Relaxed structures: Ra2YMoO6

One point defect at a time was put into Ra2YMoO6: O vacancy; Y-on-Ra antisite; H interstitial. The perfect cell has 30 atoms. Its lattice was held, and the atoms relaxed.

A neutral O vacancy in Ra2YMoO6 (Fm-3m), 30-atom cell, relaxed in r2SCAN:
29
Lattice="0 4.2375 -4.2375 0 4.2375 4.2375 12.7125 0 -4.2375" pbc="T T T"
O 8.476 4.237 -6.495
O 8.476 1.98 -4.237
Mo 4.295 4.237 -4.238
O 6.262 4.237 -4.238
Y 8.502 4.237 -4.237
O 10.757 4.237 -4.237
O 8.476 6.495 -4.237
O 4.212 4.237 -2.27
Ra 2.102 2.119 -2.119
Ra 6.375 2.119 -2.119
Ra 10.587 2.119 -2.119
Ra 2.102 6.356 -2.119
Ra 6.375 6.356 -2.119
Ra 10.587 6.356 -2.119
O 0.018 4.237 -1.991
O 8.476 4.237 -1.98
O 4.212 1.968 0
O 0.018 2.246 0
Mo 0.01 4.237 0
O 1.979 4.237 0
Y 4.23 4.237 0
O 6.475 4.237 0
Mo 8.45 4.237 0
O 10.469 4.237 0
Y 12.628 4.237 0
O 0.018 6.229 0
O 4.212 6.507 0
O 0.018 4.237 1.991
O 4.212 4.237 2.27

A neutral O vacancy in Ra2YMoO6 (Fm-3m), 30-atom cell, relaxed in PBEsol:
29
Lattice="0 4.2075 -4.2075 0 4.2075 4.2075 12.6225 0 -4.2075" pbc="T T T"
O 8.413 4.207 -6.443
O 8.413 1.972 -4.207
Mo 4.28 4.207 -4.207
O 6.209 4.207 -4.207
Y 8.447 4.207 -4.207
O 10.674 4.207 -4.207
O 8.413 6.443 -4.207
O 4.178 4.207 -2.25
Ra 2.087 2.104 -2.104
Ra 6.331 2.104 -2.104
Ra 10.51 2.104 -2.104
Ra 2.087 6.311 -2.104
Ra 6.331 6.311 -2.104
Ra 10.51 6.311 -2.104
O 0.022 4.207 -1.981
O 8.413 4.207 -1.972
O 4.178 1.957 0
O 0.022 2.227 0
Mo 0.01 4.207 0
O 1.973 4.207 0
Y 4.198 4.207 0
O 6.424 4.207 0
Mo 8.39 4.207 0
O 10.398 4.207 0
Y 12.54 4.207 0
O 0.022 6.188 0
O 4.178 6.458 0
O 0.022 4.207 1.981
O 4.178 4.207 2.25

A neutral Y-on-Ra antisite in Ra2YMoO6 (Fm-3m), 30-atom cell, relaxed in r2SCAN (doubtful: the cell's symmetry or starting geometry may have kept it from a lower structure):
{"group": "I-4m2", "cell": {"a": 5.993, "c": 25.425}, "sites": [["Mo", "2b", 0, 0, 0.5], ["Mo", "4e", 0, 0, 0.1703], ["O", "4e", 0, 0, 0.0916], ["O", "4e", 0, 0, 0.2463], ["O", "4e", 0, 0, 0.4212], ["O", "8g", 0.2347, 0.2347, 0.5], ["O", "16j", 0.2249, 0.2462, 0.1734], ["Ra", "2d", 0, 0.5, 0.75], ["Ra", "4f", 0, 0.5, 0.0852], ["Ra", "4f", 0, 0.5, 0.583], ["Y", "2a", 0, 0, 0], ["Y", "2c", 0, 0.5, 0.25], ["Y", "4e", 0, 0, 0.3321]]}

A neutral Y-on-Ra antisite in Ra2YMoO6 (Fm-3m), 30-atom cell, relaxed in PBEsol (doubtful: the cell's symmetry or starting geometry may have kept it from a lower structure):
{"group": "I-4m2", "cell": {"a": 5.95, "c": 25.245}, "sites": [["Mo", "2b", 0, 0, 0.5], ["Mo", "4e", 0, 0, 0.17], ["O", "4e", 0, 0, 0.0911], ["O", "4e", 0, 0, 0.2465], ["O", "4e", 0, 0, 0.4212], ["O", "8g", 0.2349, 0.2349, 0.5], ["O", "16j", 0.2256, 0.2458, 0.173], ["Ra", "2d", 0, 0.5, 0.75], ["Ra", "4f", 0, 0.5, 0.085], ["Ra", "4f", 0, 0.5, 0.5826], ["Y", "2a", 0, 0, 0], ["Y", "2c", 0, 0.5, 0.25], ["Y", "4e", 0, 0, 0.3322]]}

A neutral H interstitial in Ra2YMoO6 (Fm-3m), 30-atom cell, relaxed in r2SCAN (doubtful: the cell's symmetry or starting geometry may have kept it from a lower structure):
{"group": "C2/m", "cell": {"a": 8.475, "b": 8.475, "c": 13.4, "beta": 108.43}, "sites": [["H", "2d", 0, 0.5, 0.5], ["Mo", "2a", 0, 0, 0], ["Mo", "4i", 0.1729, 0.5, 0.3304], ["O", "4g", 0, 0.2334, 0], ["O", "4i", 0.0558, 0.5, 0.6786], ["O", "4i", 0.0817, 0, 0.155], ["O", "4i", 0.0888, 0, 0.6722], ["O", "4i", 0.1034, 0.5, 0.1746], ["O", "4i", 0.231, 0, 0.9999], ["O", "4i", 0.2483, 0, 0.5185], ["O", "8j", 0.1781, 0.266, 0.3317], ["Ra", "4h", 0, 0.23, 0.5], ["Ra", "8j", 0.16, 0.2468, 0.8338], ["Y", "2b", 0, 0.5, 0], ["Y", "4i", 0.1828, 0, 0.336]]}

A neutral H interstitial in Ra2YMoO6 (Fm-3m), 30-atom cell, relaxed in PBEsol (doubtful: the cell's symmetry or starting geometry may have kept it from a lower structure):
{"group": "C2/m", "cell": {"a": 8.415, "b": 8.415, "c": 13.305, "beta": 108.43}, "sites": [["H", "2d", 0, 0.5, 0.5], ["Mo", "2a", 0, 0, 0], ["Mo", "4i", 0.1728, 0.5, 0.3305], ["O", "4g", 0, 0.2338, 0], ["O", "4i", 0.0561, 0.5, 0.6767], ["O", "4i", 0.0825, 0, 0.1556], ["O", "4i", 0.088, 0, 0.6716], ["O", "4i", 0.1015, 0.5, 0.1742], ["O", "4i", 0.2316, 0, 0.9995], ["O", "4i", 0.2498, 0.5, 0.4828], ["O", "8j", 0.178, 0.2658, 0.3316], ["Ra", "4h", 0, 0.2285, 0.5], ["Ra", "8j", 0.1602, 0.247, 0.8336], ["Y", "2b", 0, 0.5, 0], ["Y", "4i", 0.1829, 0, 0.3359]]}
